Relaxed structures from a DFT study of acetic acid adsorbed on bare W(110)

They can include metastable forms and reference structures, such as a clean host or a free molecule. Learned potentials proposed many of the starting structures, and made any amorphous part.

A slab (C2H4O2W64), relaxed in r2SCAN+rVV10 with the first 32 atoms held:
72
Lattice="10.9511 0 0 -3.6504 10.3248 0 0 0 28" pbc="T T F"
W 0.913 1.291 5
W 3.65 1.291 5
W 6.388 1.291 5
W 9.126 1.291 5
W 0 3.872 5
W 2.738 3.872 5
W 5.476 3.872 5
W 8.213 3.872 5
W -0.913 6.453 5
W 1.825 6.453 5
W 4.563 6.453 5
W 7.301 6.453 5
W -1.825 9.034 5
W 0.913 9.034 5
W 3.65 9.034 5
W 6.388 9.034 5
W 0 0 7.235
W 2.738 0 7.235
W 5.476 0 7.235
W 8.213 0 7.235
W -0.913 2.581 7.235
W 1.825 2.581 7.235
W 4.563 2.581 7.235
W 7.301 2.581 7.235
W -1.825 5.162 7.235
W 0.913 5.162 7.235
W 3.65 5.162 7.235
W 6.388 5.162 7.235
W -2.738 7.744 7.235
W 0 7.744 7.235
W 2.738 7.744 7.235
W 5.476 7.744 7.235
W 6.404 9.062 9.435
W 0.915 1.294 9.479
W 3.653 1.282 9.477
W 6.387 1.288 9.476
W 9.123 1.296 9.475
W 2.731 3.849 9.455
W -0.006 3.87 9.476
W 5.47 3.874 9.495
W 8.196 3.883 9.482
W 1.838 6.448 9.489
W 4.569 6.445 9.506
W -0.911 6.455 9.467
W 7.292 6.456 9.489
W -1.818 9.033 9.475
W 0.926 9.027 9.477
W 3.66 9.025 9.492
W 0.003 0.006 11.621
W 8.216 0.006 11.636
W 1.826 2.571 11.634
W 4.546 2.568 11.637
W 7.279 2.584 11.643
W 10.033 2.576 11.642
W 0.879 5.141 11.618
W 9.111 5.181 11.636
W 0.027 7.722 11.637
W -2.72 7.756 11.624
W -0.903 10.32 11.643
W 1.843 10.303 11.644
W 3.607 5.095 11.67
W 2.715 7.731 11.704
W 5.545 7.807 11.677
W 6.426 5.127 11.757
O 3.715 6.526 13.21
C 5.046 6.926 13.627
O 5.811 5.688 13.8
H 5.311 5.04 14.327
H 4.346 8.527 14.843
C 4.97 7.64 14.943
H 5.969 7.949 15.249
H 4.54 6.986 15.712

A slab (C2H4O2W64), relaxed in r2SCAN+rVV10 with the first 32 atoms held:
72
Lattice="10.9511 0 0 -3.6504 10.3248 0 0 0 28" pbc="T T F"
W 0.913 1.291 5
W 3.65 1.291 5
W 6.388 1.291 5
W 9.126 1.291 5
W 0 3.872 5
W 2.738 3.872 5
W 5.476 3.872 5
W 8.213 3.872 5
W -0.913 6.453 5
W 1.825 6.453 5
W 4.563 6.453 5
W 7.301 6.453 5
W -1.825 9.034 5
W 0.913 9.034 5
W 3.65 9.034 5
W 6.388 9.034 5
W 0 0 7.235
W 2.738 0 7.235
W 5.476 0 7.235
W 8.213 0 7.235
W -0.913 2.581 7.235
W 1.825 2.581 7.235
W 4.563 2.581 7.235
W 7.301 2.581 7.235
W -1.825 5.162 7.235
W 0.913 5.162 7.235
W 3.65 5.162 7.235
W 6.388 5.162 7.235
W -2.738 7.744 7.235
W 0 7.744 7.235
W 2.738 7.744 7.235
W 5.476 7.744 7.235
W 0.913 1.29 9.479
W 3.651 1.289 9.478
W 6.388 1.293 9.473
W 9.125 1.291 9.479
W -0.004 3.87 9.471
W 2.737 3.871 9.476
W 5.46 3.883 9.487
W 8.211 3.871 9.473
W 1.841 6.442 9.486
W -0.912 6.454 9.476
W 4.563 6.454 9.476
W 7.302 6.453 9.478
W -1.824 9.033 9.482
W 0.912 9.033 9.476
W 3.651 9.038 9.471
W 6.389 9.034 9.479
W -0.001 0 11.65
W 8.21 0.002 11.639
W 1.815 2.567 11.63
W 4.56 2.56 11.623
W 7.297 2.584 11.64
W 10.035 2.584 11.639
W 0.899 5.148 11.622
W -1.824 5.165 11.642
W 6.407 5.172 11.623
W -2.731 7.748 11.645
W 0.008 7.738 11.649
W 2.747 7.761 11.622
W 5.486 7.758 11.631
W -0.914 10.317 11.645
W 1.824 10.323 11.642
W 3.644 5.167 11.786
H 1.883 6.413 13.843
O 3.793 5.06 13.898
O 2.121 6.244 14.813
C 3.186 5.497 14.89
H 4.307 4.332 16.257
C 3.671 5.212 16.264
H 4.259 6.069 16.603
H 2.833 5.091 16.947

A slab (C2H4O2W64), relaxed in r2SCAN+rVV10 with the first 32 atoms held:
72
Lattice="10.9511 0 0 -3.6504 10.3248 0 0 0 28" pbc="T T F"
W 0.913 1.291 5
W 3.65 1.291 5
W 6.388 1.291 5
W 9.126 1.291 5
W 0 3.872 5
W 2.738 3.872 5
W 5.476 3.872 5
W 8.213 3.872 5
W -0.913 6.453 5
W 1.825 6.453 5
W 4.563 6.453 5
W 7.301 6.453 5
W -1.825 9.034 5
W 0.913 9.034 5
W 3.65 9.034 5
W 6.388 9.034 5
W 0 0 7.235
W 2.738 0 7.235
W 5.476 0 7.235
W 8.213 0 7.235
W -0.913 2.581 7.235
W 1.825 2.581 7.235
W 4.563 2.581 7.235
W 7.301 2.581 7.235
W -1.825 5.162 7.235
W 0.913 5.162 7.235
W 3.65 5.162 7.235
W 6.388 5.162 7.235
W -2.738 7.744 7.235
W 0 7.744 7.235
W 2.738 7.744 7.235
W 5.476 7.744 7.235
W 0.919 1.291 9.473
W 3.665 1.286 9.485
W 6.378 1.292 9.498
W 9.124 1.296 9.48
W 0.005 3.87 9.475
W 2.744 3.868 9.484
W 5.488 3.866 9.505
W 8.218 3.874 9.482
W -0.915 6.449 9.484
W 4.568 6.447 9.474
W 1.819 6.457 9.463
W 7.311 6.455 9.464
W -1.824 9.035 9.481
W 0.914 9.026 9.467
W 3.644 9.035 9.469
W 6.392 9.031 9.47
W 2.738 0.002 11.616
W -0.883 2.576 11.645
W 1.827 2.572 11.642
W 0.912 5.156 11.636
W 9.115 5.157 11.634
W -2.731 7.725 11.636
W -0.002 7.736 11.637
W 2.747 7.737 11.619
W 5.478 7.757 11.619
W -3.631 10.319 11.643
W 4.622 10.286 11.618
W 7.393 2.511 11.725
W 3.586 5.206 11.657
W 6.385 5.169 11.678
W 1.853 10.293 11.7
W 4.536 2.617 11.793
O 4.938 4.386 12.882
C 5.812 1.818 13.256
H 7.745 2.937 13.673
O 5.561 0.451 13.809
H 4.646 0.443 14.13
C 6.778 2.523 14.158
H 6.338 3.42 14.597
H 7.169 1.845 14.916

A slab (W64), relaxed in r2SCAN+rVV10 with the first 32 atoms held:
64
Lattice="10.9511 0 0 -3.6504 10.3248 0 0 0 24" pbc="T T F"
W 0.913 1.291 5
W 3.65 1.291 5
W 6.388 1.291 5
W 9.126 1.291 5
W 0 3.872 5
W 2.738 3.872 5
W 5.476 3.872 5
W 8.213 3.872 5
W -0.913 6.453 5
W 1.825 6.453 5
W 4.563 6.453 5
W 7.301 6.453 5
W -1.825 9.034 5
W 0.913 9.034 5
W 3.65 9.034 5
W 6.388 9.034 5
W 0 0 7.235
W 2.738 0 7.235
W 5.476 0 7.235
W 8.213 0 7.235
W -0.913 2.581 7.235
W 1.825 2.581 7.235
W 4.563 2.581 7.235
W 7.301 2.581 7.235
W -1.825 5.162 7.235
W 0.913 5.162 7.235
W 3.65 5.162 7.235
W 6.388 5.162 7.235
W -2.738 7.744 7.235
W 0 7.744 7.235
W 2.738 7.744 7.235
W 5.476 7.744 7.235
W 0.912 1.291 9.478
W 3.65 1.291 9.478
W 6.388 1.291 9.478
W 9.125 1.291 9.478
W -0.001 3.872 9.478
W 2.737 3.872 9.478
W 5.475 3.872 9.478
W 8.213 3.872 9.478
W -0.913 6.453 9.478
W 1.825 6.454 9.478
W 4.562 6.453 9.478
W 7.3 6.453 9.478
W -1.826 9.034 9.478
W 0.912 9.035 9.478
W 3.65 9.034 9.478
W 6.388 9.035 9.478
W -0.001 0.001 11.641
W 2.737 0.001 11.641
W 5.475 0.001 11.641
W 8.212 0.001 11.641
W -0.913 2.582 11.641
W 1.824 2.582 11.641
W 4.562 2.582 11.641
W 7.3 2.582 11.641
W -1.826 5.163 11.641
W 0.912 5.163 11.641
W 3.649 5.163 11.641
W 6.387 5.163 11.641
W -2.739 7.744 11.641
W -0.001 7.744 11.641
W 2.737 7.744 11.641
W 5.474 7.744 11.641

A slab (C2H4O2W64), relaxed in rev-vdW-DF2 with the first 32 atoms held:
72
Lattice="10.9873 0 0 -3.6624 10.3589 0 0 0 28.0924" pbc="T T F"
W 0.916 1.295 5.016
W 3.662 1.295 5.016
W 6.409 1.295 5.016
W 9.156 1.295 5.016
W 0 3.885 5.016
W 2.747 3.885 5.016
W 5.494 3.885 5.016
W 8.24 3.885 5.016
W -0.916 6.474 5.016
W 1.831 6.474 5.016
W 4.578 6.474 5.016
W 7.325 6.474 5.016
W -1.831 9.064 5.016
W 0.916 9.064 5.016
W 3.662 9.064 5.016
W 6.409 9.064 5.016
W 0 0 7.259
W 2.747 0 7.259
W 5.494 0 7.259
W 8.24 0 7.259
W -0.916 2.59 7.259
W 1.831 2.59 7.259
W 4.578 2.59 7.259
W 7.325 2.59 7.259
W -1.831 5.179 7.259
W 0.916 5.179 7.259
W 3.662 5.179 7.259
W 6.409 5.179 7.259
W -2.747 7.77 7.259
W 0 7.77 7.259
W 2.747 7.77 7.259
W 5.494 7.77 7.259
W 0.918 1.298 9.507
W 3.666 1.286 9.504
W 6.408 1.292 9.504
W 9.152 1.3 9.503
W -0.006 3.883 9.503
W 2.74 3.86 9.482
W 5.488 3.887 9.522
W 8.222 3.896 9.51
W -0.914 6.476 9.495
W 1.845 6.468 9.517
W 4.585 6.467 9.533
W 7.316 6.478 9.516
W -1.823 9.063 9.501
W 0.931 9.056 9.506
W 3.673 9.055 9.519
W 6.429 9.094 9.459
W 0.005 0.009 11.653
W 8.246 0.008 11.669
W 1.833 2.578 11.667
W 4.56 2.574 11.672
W 7.303 2.594 11.677
W 10.066 2.585 11.674
W 3.622 5.11 11.696
W 0.88 5.154 11.652
W 9.14 5.197 11.669
W 0.027 7.747 11.669
W -2.729 7.784 11.659
W 2.721 7.753 11.736
W 5.565 7.832 11.699
W 1.851 10.336 11.676
W -0.904 10.352 11.674
W 6.447 5.145 11.786
O 3.69 6.54 13.265
C 5.029 6.958 13.658
O 5.816 5.721 13.836
H 5.321 5.064 14.378
H 4.328 8.572 14.881
C 4.969 7.685 14.974
H 5.977 8.008 15.267
H 4.553 7.027 15.761

A slab (C2H4O2W64), relaxed in vdW-DF2 with the first 32 atoms held:
72
Lattice="11.2424 0 0 -3.7475 10.5994 0 0 0 28.7448" pbc="T T F"
W 0.937 1.325 5.133
W 3.747 1.325 5.133
W 6.558 1.325 5.133
W 9.369 1.325 5.133
W 0 3.975 5.133
W 2.811 3.975 5.133
W 5.622 3.975 5.133
W 8.431 3.975 5.133
W -0.937 6.625 5.133
W 1.873 6.625 5.133
W 4.684 6.625 5.133
W 7.495 6.625 5.133
W -1.874 9.274 5.133
W 0.937 9.274 5.133
W 3.747 9.274 5.133
W 6.558 9.274 5.133
W 0 0 7.428
W 2.811 0 7.428
W 5.622 0 7.428
W 8.431 0 7.428
W -0.937 2.65 7.428
W 1.873 2.65 7.428
W 4.684 2.65 7.428
W 7.495 2.65 7.428
W -1.874 5.299 7.428
W 0.937 5.299 7.428
W 3.747 5.299 7.428
W 6.558 5.299 7.428
W -2.811 7.95 7.428
W 0 7.95 7.428
W 2.811 7.95 7.428
W 5.622 7.95 7.428
W 0.94 1.329 9.73
W 3.751 1.315 9.729
W 6.557 1.322 9.727
W 9.365 1.331 9.726
W -0.006 3.973 9.727
W 2.804 3.95 9.705
W 5.615 3.978 9.749
W 8.411 3.987 9.733
W -0.935 6.626 9.718
W 1.888 6.619 9.742
W 7.483 6.628 9.744
W -1.865 9.273 9.724
W 0.953 9.266 9.728
W 3.761 9.263 9.746
W 6.58 9.306 9.678
W 4.693 6.619 9.769
W 0.008 0.013 11.928
W 8.443 0.008 11.941
W 1.872 2.632 11.943
W 4.659 2.634 11.946
W 10.299 2.643 11.949
W 0.896 5.267 11.924
W 9.351 5.32 11.944
W 0.028 7.924 11.944
W -2.796 7.971 11.93
W 7.469 2.655 11.952
W 3.695 5.21 11.977
W 2.764 7.942 12.012
W 5.706 8.032 11.993
W -0.925 10.591 11.95
W 1.897 10.573 11.95
W 6.611 5.25 12.064
O 3.767 6.691 13.569
C 5.11 7.144 13.978
O 5.943 5.889 14.162
H 5.472 5.242 14.73
H 4.38 8.719 15.243
C 5.024 7.843 15.32
H 6.018 8.166 15.634
H 4.607 7.17 16.081

A slab (C2H4O2W64), relaxed in rev-vdW-DF2 with the first 32 atoms held:
72
Lattice="10.9873 0 0 -3.6624 10.3589 0 0 0 28.0924" pbc="T T F"
W 0.916 1.295 5.016
W 3.662 1.295 5.016
W 6.409 1.295 5.016
W 9.156 1.295 5.016
W 0 3.885 5.016
W 2.747 3.885 5.016
W 5.494 3.885 5.016
W 8.24 3.885 5.016
W -0.916 6.474 5.016
W 1.831 6.474 5.016
W 4.578 6.474 5.016
W 7.325 6.474 5.016
W -1.831 9.064 5.016
W 0.916 9.064 5.016
W 3.662 9.064 5.016
W 6.409 9.064 5.016
W 0 0 7.259
W 2.747 0 7.259
W 5.494 0 7.259
W 8.24 0 7.259
W -0.916 2.59 7.259
W 1.831 2.59 7.259
W 4.578 2.59 7.259
W 7.325 2.59 7.259
W -1.831 5.179 7.259
W 0.916 5.179 7.259
W 3.662 5.179 7.259
W 6.409 5.179 7.259
W -2.747 7.77 7.259
W 0 7.77 7.259
W 2.747 7.77 7.259
W 5.494 7.77 7.259
W 0.922 1.296 9.501
W 3.678 1.291 9.512
W 6.399 1.297 9.525
W 9.154 1.3 9.507
W 0.005 3.883 9.503
W 2.753 3.879 9.511
W 5.506 3.878 9.531
W 8.245 3.886 9.51
W -0.917 6.47 9.511
W 1.825 6.478 9.49
W 4.584 6.468 9.502
W 7.337 6.475 9.491
W -1.83 9.065 9.508
W 0.918 9.056 9.495
W 3.657 9.065 9.496
W 6.412 9.06 9.497
W 2.747 0.001 11.649
W -0.884 2.584 11.678
W 1.836 2.58 11.676
W 0.913 5.174 11.668
W 3.595 5.228 11.684
W 6.413 5.179 11.706
W 9.146 5.173 11.67
W -2.74 7.749 11.668
W -0.003 7.76 11.669
W 2.754 7.763 11.653
W 5.498 7.78 11.654
W 1.863 10.324 11.724
W 4.639 10.318 11.651
W -3.642 10.352 11.675
W 7.419 2.516 11.756
W 4.553 2.629 11.821
O 4.947 4.403 12.921
C 5.832 1.822 13.287
H 7.779 2.928 13.719
O 5.558 0.451 13.847
H 4.623 0.455 14.148
C 6.798 2.521 14.2
H 6.357 3.426 14.642
H 7.181 1.834 14.966

A slab (C2H4O2W64), relaxed in vdW-DF2 with the first 32 atoms held:
72
Lattice="11.2424 0 0 -3.7475 10.5994 0 0 0 28.7448" pbc="T T F"
W 0.937 1.325 5.133
W 3.747 1.325 5.133
W 6.558 1.325 5.133
W 9.369 1.325 5.133
W 0 3.975 5.133
W 2.811 3.975 5.133
W 5.622 3.975 5.133
W 8.431 3.975 5.133
W -0.937 6.625 5.133
W 1.873 6.625 5.133
W 4.684 6.625 5.133
W 7.495 6.625 5.133
W -1.874 9.274 5.133
W 0.937 9.274 5.133
W 3.747 9.274 5.133
W 6.558 9.274 5.133
W 0 0 7.428
W 2.811 0 7.428
W 5.622 0 7.428
W 8.431 0 7.428
W -0.937 2.65 7.428
W 1.873 2.65 7.428
W 4.684 2.65 7.428
W 7.495 2.65 7.428
W -1.874 5.299 7.428
W 0.937 5.299 7.428
W 3.747 5.299 7.428
W 6.558 5.299 7.428
W -2.811 7.95 7.428
W 0 7.95 7.428
W 2.811 7.95 7.428
W 5.622 7.95 7.428
W 0.942 1.327 9.725
W 3.765 1.321 9.739
W 9.367 1.331 9.731
W 0.005 3.973 9.728
W 2.818 3.967 9.737
W 8.437 3.975 9.736
W -0.938 6.62 9.735
W 1.868 6.628 9.711
W 4.689 6.618 9.726
W 7.51 6.627 9.713
W -1.872 9.276 9.732
W 0.94 9.265 9.717
W 3.74 9.277 9.718
W 6.56 9.27 9.722
W 6.547 1.331 9.762
W 5.634 3.972 9.755
W 2.808 -0.001 11.921
W 0.933 5.293 11.943
W 9.354 5.293 11.946
W -2.801 7.931 11.943
W -0.006 7.935 11.941
W 2.817 7.943 11.925
W 5.627 7.967 11.923
W -3.727 10.594 11.949
W 4.746 10.563 11.929
W -0.906 2.647 11.954
W 1.883 2.638 11.951
W 7.597 2.569 12.029
W 6.573 5.31 11.978
W 3.663 5.353 11.958
W 1.899 10.545 11.998
W 4.66 2.686 12.113
O 5.061 4.543 13.204
C 5.955 1.93 13.631
O 5.699 0.482 14.152
H 7.774 3.073 14.248
H 4.798 0.476 14.53
C 6.837 2.615 14.665
H 6.314 3.457 15.126
H 7.178 1.903 15.417
